Relaxed structures: F-43m AgI(111)A on P41212 TeO2(100)

4 cells of AgI(111)A on 2 of TeO2(100), with [01-1] along [011]; the film is strained by +3.7% and −4.7% in the plane and +0.6% along its normal. The learned potential PET-MAD placed the film on the substrate, for up to three pairs of terminations. DFT then relaxed up to 6 Å on each side of the interface, with the rest of the substrate held and the rest of the film rigid, and the same atoms of each slab alone.

The interface (24 Ag, 24 I, 64 O and 32 Te atoms), relaxed in r2SCAN+rVV10:
144
Lattice="4.7759 7.6001 0 -4.7759 7.6001 0 0 0 53.76" pbc="T T F"
Te -0.1 7.51 6.844
Te 4.676 7.51 6.844
O -1.594 6.397 7.019
O 3.181 6.397 7.019
O -0.716 1.507 7.582
O -0.716 9.107 7.582
O 1.652 4.142 7.815
O 1.652 11.742 7.815
O -3.892 6.99 8.403
O 0.884 6.99 8.403
Te -2.534 5.552 8.801
Te 2.242 5.553 8.801
Te -2.299 9.628 9.053
Te 2.477 9.628 9.053
O -1.153 3.411 9.637
O -1.153 11.011 9.637
O -1.657 8.184 10.143
O 3.119 8.184 10.143
O 0.723 5.252 10.236
O 0.723 12.852 10.236
O 1.242 2.409 10.699
O 1.242 10.009 10.699
Te 0.116 3.823 11.303
Te 0.116 11.423 11.303
Te -0.133 7.614 11.464
Te 4.643 7.615 11.464
O -1.259 6.19 12.014
O 3.517 6.19 12.014
O -0.657 1.411 12.641
O 1.731 4.289 12.564
O -0.657 9.011 12.641
O 1.731 11.889 12.564
O -3.62 7.111 13.14
O 1.155 7.111 13.14
Te -2.497 5.7 13.688
Te 2.279 5.7 13.688
Te -2.279 9.5 13.906
Te 2.497 9.5 13.906
O -1.155 3.311 14.453
O -1.155 10.911 14.453
O 0.657 5.211 14.952
O -1.731 8.089 15.029
O 3.044 8.089 15.029
O 0.656 12.811 14.952
O 1.233 2.389 15.528
O 1.233 9.989 15.528
Te 0.109 3.8 16.075
Te 0.109 11.4 16.075
Te -0.109 7.6 16.294
Te 4.667 7.6 16.294
O -1.233 6.189 16.841
O 3.543 6.189 16.841
O 1.731 4.289 17.34
O 1.731 11.889 17.34
O -0.657 1.411 17.417
O -0.657 9.011 17.417
O -3.62 7.111 17.916
O 1.155 7.111 17.916
Te -2.497 5.7 18.463
Te 2.279 5.7 18.463
Te -2.279 9.5 18.682
Te 2.497 9.5 18.682
O -1.155 3.311 19.229
O -1.155 10.911 19.229
O 0.657 5.211 19.728
O 0.656 12.811 19.728
O -1.731 8.089 19.805
O 3.044 8.089 19.805
O 1.251 2.397 20.347
O 1.257 10.003 20.347
Te 0.121 3.815 20.881
Te 0.122 11.416 20.884
Te -0.103 7.62 21.053
Te 4.673 7.618 21.051
O -1.163 6.186 21.679
O 3.616 6.176 21.668
O -0.713 1.399 22.174
O 1.705 4.377 22.176
O -0.692 9.012 22.176
O 1.692 11.986 22.184
O 1.257 7.25 22.637
O -3.53 7.255 22.643
Te -2.502 5.817 23.28
Te 2.287 5.81 23.266
Te -2.215 9.45 23.535
Te 2.541 9.451 23.523
O -0.879 3.251 23.888
O -0.876 10.848 23.952
O 0.636 5.407 24.558
O 0.628 13.024 24.576
O -1.708 8.104 24.665
O 3.05 8.124 24.678
O 1.574 2.736 25.242
O 1.609 10.385 25.241
Te 0.092 3.856 25.447
Te 0.115 11.477 25.5
Ag 2.071 8.104 26.769
Ag -2.484 8.162 26.848
I 2.139 5.335 27.854
I -2.591 5.369 27.861
I -0.185 1.337 28.076
I -0.148 9.132 28.143
Ag -0.235 4.045 28.955
Ag 2.279 4.165 30.415
Ag 2.055 11.781 30.422
Ag -0.189 0.405 30.745
Ag -0.18 7.973 30.689
I -0.21 5.359 31.644
I -2.571 9.249 31.669
I 2.199 9.264 31.674
I -0.223 12.98 31.656
Ag -0.212 5.344 34.478
Ag -2.6 9.144 34.478
Ag 2.176 9.144 34.478
Ag -0.212 12.944 34.478
I -0.212 2.688 35.444
I -2.6 6.488 35.444
I 2.175 6.488 35.444
I -0.213 10.289 35.444
Ag -0.212 2.811 38.259
Ag -2.6 6.611 38.259
Ag 2.176 6.611 38.259
Ag -0.212 10.411 38.259
I 2.175 3.955 39.224
I -0.213 7.755 39.224
I 4.563 7.755 39.224
I 2.175 11.555 39.224
Ag 2.176 4.077 42.039
Ag -0.212 7.878 42.039
Ag 4.564 7.878 42.039
Ag 2.176 11.678 42.039
I -0.213 5.222 43.005
I -2.6 9.022 43.005
I 2.175 9.022 43.005
I -0.212 12.822 43.005
Ag 2.043 10.564 45.536
Ag -0.236 14.169 45.497
Ag -0.202 4.353 45.731
Ag -2.388 8.169 45.71
Ag 1.912 7.717 45.813
I -0.216 1.594 46.639
I 2.301 5.155 46.729
I -2.612 5.508 46.793
I -0.138 9.296 46.888

The strained slab of F-43m AgI(111)A alone (24 Ag and 24 I atoms), relaxed in r2SCAN+rVV10:
48
Lattice="4.7759 7.6001 0 -4.7759 7.6001 0 0 0 32" pbc="T T F"
I -0.236 1.631 6.505
I -2.759 5.297 6.513
I 2.295 5.305 6.513
I -0.233 9.456 6.593
Ag -2.515 7.957 7.213
Ag 2.043 7.96 7.237
Ag -0.23 4.389 7.309
Ag -0.23 0.431 9.058
Ag -2.605 4.334 9.132
Ag 2.151 4.33 9.127
Ag -0.238 8.206 9.112
I -0.227 5.623 10.266
I -2.671 9.355 10.27
I 2.206 9.354 10.268
I -0.228 13.111 10.271
Ag -0.238 5.391 13.085
Ag -2.626 9.191 13.085
Ag 2.15 9.191 13.085
Ag -0.238 12.991 13.085
I -0.239 2.735 14.051
I -2.627 6.535 14.051
I 2.149 6.535 14.051
I -0.239 10.335 14.051
Ag -0.238 2.857 16.866
Ag -2.626 6.657 16.866
Ag 2.15 6.657 16.866
Ag -0.238 10.457 16.866
I 2.149 4.001 17.832
I -0.239 7.801 17.832
I 4.537 7.801 17.832
I 2.149 11.601 17.832
Ag 2.15 4.124 20.647
Ag -0.238 7.924 20.647
Ag 4.538 7.924 20.647
Ag 2.15 11.724 20.647
I -0.239 5.268 21.613
I -2.627 9.068 21.613
I 2.149 9.068 21.613
I -0.239 12.868 21.613
Ag 2.017 10.611 24.143
Ag -0.262 14.215 24.105
Ag -0.229 4.399 24.339
Ag -2.414 8.216 24.317
Ag 1.886 7.763 24.42
I -0.242 1.64 25.246
I 2.275 5.201 25.336
I -2.638 5.554 25.4
I -0.164 9.342 25.495

The interface (24 Ag, 24 I, 64 O and 32 Te atoms), relaxed in r2SCAN+rVV10:
144
Lattice="4.7759 7.6001 0 -4.7759 7.6001 0 0 0 56" pbc="T T F"
Te -0.1 7.51 7.374
Te 4.676 7.51 7.374
O -1.594 6.397 7.55
O 3.181 6.397 7.55
O -0.716 1.507 8.112
O -0.716 9.107 8.112
O 1.652 4.142 8.345
O 1.652 11.742 8.345
O -3.892 6.99 8.933
O 0.884 6.99 8.933
Te -2.534 5.552 9.331
Te 2.242 5.553 9.331
Te -2.299 9.628 9.584
Te 2.477 9.628 9.584
O -1.153 3.411 10.167
O -1.153 11.011 10.167
O -1.657 8.184 10.673
O 3.119 8.184 10.673
O 0.723 5.252 10.766
O 0.723 12.852 10.766
O 1.242 2.409 11.229
O 1.242 10.009 11.229
Te 0.116 3.823 11.833
Te 0.116 11.423 11.833
Te -0.133 7.614 11.995
Te 4.643 7.615 11.995
O -1.259 6.19 12.544
O 3.517 6.19 12.544
O 1.731 4.289 13.094
O 1.731 11.889 13.094
O -0.657 1.411 13.171
O -0.657 9.011 13.171
O -3.62 7.111 13.67
O 1.155 7.111 13.67
Te -2.497 5.7 14.217
Te 2.279 5.7 14.217
Te -2.279 9.5 14.436
Te 2.497 9.5 14.436
O -1.155 3.311 14.983
O -1.155 10.911 14.983
O 0.657 5.211 15.482
O 0.656 12.811 15.482
O -1.731 8.089 15.559
O 3.044 8.089 15.559
O 1.233 2.389 16.058
O 1.233 9.989 16.058
Te 0.109 3.8 16.605
Te 0.109 11.4 16.605
Te -0.109 7.6 16.824
Te 4.667 7.6 16.824
O -1.233 6.189 17.371
O 3.543 6.189 17.371
O -0.657 1.411 17.947
O 1.731 4.289 17.87
O -0.657 9.011 17.947
O 1.731 11.889 17.87
O -3.62 7.111 18.446
O 1.155 7.111 18.446
Te -2.497 5.7 18.993
Te 2.279 5.7 18.993
Te -2.279 9.5 19.212
Te 2.497 9.5 19.212
O -1.155 3.311 19.759
O -1.155 10.911 19.759
O 0.657 5.211 20.258
O -1.731 8.089 20.335
O 3.044 8.089 20.335
O 0.656 12.811 20.258
O 1.254 2.384 20.88
O 1.22 9.953 20.853
Te 0.128 3.811 21.422
Te 0.131 11.384 21.383
Te -0.176 7.6 21.62
Te 4.642 7.605 21.645
O -1.339 6.181 22.035
O 3.374 6.263 22.231
O -0.684 1.455 22.693
O -0.799 9.003 22.742
O 1.778 11.828 22.666
O 1.621 4.332 22.8
O -3.777 6.974 23.268
O 0.92 7.075 23.328
Te -2.5 5.677 23.759
Te 2.265 5.871 23.829
Te 2.593 9.35 24.142
Te -2.083 9.727 24.227
O -0.8 11.211 24.214
O -0.797 3.033 24.676
O 3.057 7.741 24.893
O 1.181 12.476 25.29
O -0.868 9.164 25.58
O 1.834 3.409 25.668
O 0.05 5.441 25.765
O 1.683 9.899 25.976
Te 0.138 11.03 25.98
Te 0.077 3.686 26.297
I -3.747 7.818 26.512
Ag -1.065 7.05 26.894
Ag 1.999 9.792 28.493
Ag -2.611 9.424 28.637
Ag -0.265 13.75 28.657
I 2.202 4.639 29.135
I -2.565 4.891 29.197
I -0.133 8.245 29.352
I -0.491 1.165 29.743
Ag -2.705 4.881 32.03
Ag 2.067 4.909 31.974
Ag -0.318 8.731 32.153
Ag -0.305 1.085 32.529
I -0.312 3.752 33.126
I -2.7 7.552 33.126
I 2.076 7.552 33.126
I -0.312 11.352 33.126
Ag -0.312 3.63 35.941
Ag -2.7 7.43 35.941
Ag 2.076 7.43 35.941
Ag -0.312 11.23 35.941
I -0.312 6.286 36.907
I -2.7 10.086 36.907
I 2.076 10.086 36.907
I -0.312 13.886 36.907
Ag -0.311 6.163 39.722
Ag -2.7 9.963 39.722
Ag 2.076 9.963 39.722
Ag -0.312 13.763 39.722
I -0.312 1.219 40.688
I -2.7 5.019 40.688
I 2.076 5.019 40.688
I -0.312 8.819 40.688
Ag -0.311 1.097 43.503
Ag -2.7 4.897 43.503
Ag 2.076 4.897 43.503
Ag -0.311 8.697 43.503
I -0.312 3.775 44.417
I -2.702 7.571 44.51
I 2.077 7.572 44.509
I -0.313 11.389 44.487
Ag -1.831 8.13 47.119
Ag 1.214 8.129 47.119
Ag -0.287 3.867 47.198
Ag -0.308 10.669 47.232
I -2.76 10.377 48.439
I 2.162 10.386 48.415
I -0.309 6.358 48.573

The strained slab of F-43m AgI(111)A alone (24 Ag and 24 I atoms), relaxed in r2SCAN+rVV10:
48
Lattice="4.7759 7.6001 0 -4.7759 7.6001 0 0 0 35.84" pbc="T T F"
I -2.744 8.739 6.55
Ag -2.615 7.253 8.8
Ag -2.317 10.197 8.825
I -2.553 4.75 9.986
I 2.033 5.046 9.972
I -0.164 8.615 10.04
I -0.307 1.304 10.064
Ag -0.199 13.703 10.14
Ag 2.065 9.717 11.442
Ag 2.1 4.904 12.742
Ag -0.289 1.12 12.842
Ag -2.696 4.904 12.787
Ag -0.345 8.752 12.792
I -0.298 3.78 13.882
I -2.686 7.58 13.882
I 2.09 7.58 13.882
I -0.298 11.38 13.882
Ag -0.298 3.657 16.697
Ag -2.686 7.457 16.697
Ag 2.09 7.457 16.697
Ag -0.298 11.258 16.697
I -0.298 6.313 17.663
I -2.686 10.113 17.663
I 2.09 10.113 17.663
I -0.298 13.913 17.663
Ag -0.298 6.191 20.478
Ag -2.686 9.991 20.478
Ag 2.09 9.991 20.478
Ag -0.298 13.791 20.478
I -0.298 1.246 21.444
I -2.686 5.046 21.444
I 2.09 5.046 21.444
I -0.298 8.847 21.444
Ag -0.298 1.124 24.258
Ag -2.686 4.924 24.258
Ag 2.09 4.924 24.258
Ag -0.298 8.724 24.258
I -0.299 3.803 25.172
I -0.299 11.416 25.242
I -2.688 7.599 25.265
I 2.091 7.599 25.265
Ag -1.817 8.157 27.875
Ag 1.228 8.156 27.875
Ag -0.273 3.895 27.953
Ag -0.294 10.697 27.987
I -2.747 10.405 29.195
I 2.175 10.414 29.171
I -0.296 6.385 29.329
